Relaxed surfaces of ZrCu2P2 (P-3m1)

Miller indices refer to the conventional cell with roughly a = 3.8 Å, c = 6.2 Å. A slab's termination, or an adsorbate's site, needn't be the most stable one. Unless it was free, the lattice is the bulk crystal's, which may come from another functional.

A (0001) slab with Cl added as an adsorbate (1 Cl, 12 Cu, 12 P and 6 Zr atoms), relaxed in RPBE with the first 15 atoms held:
31
Lattice="0 6.6661 0 -5.7731 3.3331 0 0 0 25.7017" pbc="T T F"
Cu -1.924 1.111 6.576
Cu -3.849 4.444 6.576
Cu 0 4.444 6.576
P -3.849 2.222 6.864
P 0 2.222 6.864
P -1.924 5.555 6.864
Zr 0 0 8.498
Zr -1.924 3.333 8.498
Zr -3.849 6.666 8.498
P -1.924 1.111 10.036
P -3.849 4.444 10.036
P 0 4.444 10.036
Cu -3.849 2.222 10.731
Cu 0 2.222 10.731
Cu -1.924 5.555 10.731
Cu -3.846 4.442 12.478
Cu 0 4.447 12.478
Cu -1.927 7.776 12.478
P -3.849 2.222 13.156
P 0 2.222 13.156
P -1.924 5.555 13.156
Zr 0 0.029 14.752
Zr -1.899 3.319 14.752
Zr -3.874 6.652 14.752
P -1.91 1.12 16.283
P 0 4.427 16.283
P -3.863 4.453 16.283
Cu -3.849 2.222 16.661
Cu -1.924 5.555 16.661
Cu 0 2.222 17.012
Cl 0 2.222 19.208

A (0001) slab with Cl added as an adsorbate (1 Cl, 12 Cu, 12 P and 6 Zr atoms), relaxed in RPBE with the first 15 atoms held:
31
Lattice="0 6.6661 0 -5.7731 3.3331 0 0 0 25.7017" pbc="T T F"
Cu -1.924 1.111 6.576
Cu -3.849 4.444 6.576
Cu 0 4.444 6.576
P -3.849 2.222 6.864
P 0 2.222 6.864
P -1.924 5.555 6.864
Zr 0 0 8.498
Zr -1.924 3.333 8.498
Zr -3.849 6.666 8.498
P -1.924 1.111 10.036
P -3.849 4.444 10.036
P 0 4.444 10.036
Cu -3.849 2.222 10.731
Cu 0 2.222 10.731
Cu -1.924 5.555 10.731
Cu -1.922 1.11 12.461
Cu -3.84 4.437 12.485
Cu -5.763 7.773 12.485
P -3.834 2.214 13.156
P -5.772 5.547 13.156
P -1.917 5.558 13.156
Zr -5.771 3.332 14.716
Zr -1.884 3.366 14.775
Zr -3.857 6.615 14.775
P -1.936 1.118 16.107
P -3.798 4.466 16.355
P -5.767 7.723 16.355
Cu -3.848 2.222 16.615
Cu -0.032 2.104 16.938
Cu -1.838 5.642 16.938
Cl -0.872 0.503 18.782

A (0001) slab (12 Cu, 12 P and 6 Zr atoms), relaxed in RPBE with the first 15 atoms held:
30
Lattice="0 6.6661 0 -5.7731 3.3331 0 0 0 25.7017" pbc="T T F"
Cu -1.924 1.111 6.576
Cu -3.849 4.444 6.576
Cu 0 4.444 6.576
P -3.849 2.222 6.864
P 0 2.222 6.864
P -1.924 5.555 6.864
Zr 0 0 8.498
Zr -1.924 3.333 8.498
Zr -3.849 6.666 8.498
P -1.924 1.111 10.036
P -3.849 4.444 10.036
P 0 4.444 10.036
Cu -3.849 2.222 10.731
Cu 0 2.222 10.731
Cu -1.924 5.555 10.731
Cu -1.924 1.111 12.472
Cu -3.849 4.444 12.472
Cu 0 4.444 12.472
P -3.849 2.222 13.167
P 0 2.222 13.166
P -1.924 5.555 13.167
Zr 0 0 14.705
Zr -1.924 3.333 14.705
Zr -3.849 6.666 14.705
P -1.925 1.111 16.348
P -3.848 4.444 16.348
P 0 4.445 16.348
Cu -3.849 2.222 16.632
Cu 0 2.222 16.627
Cu -1.924 5.555 16.632
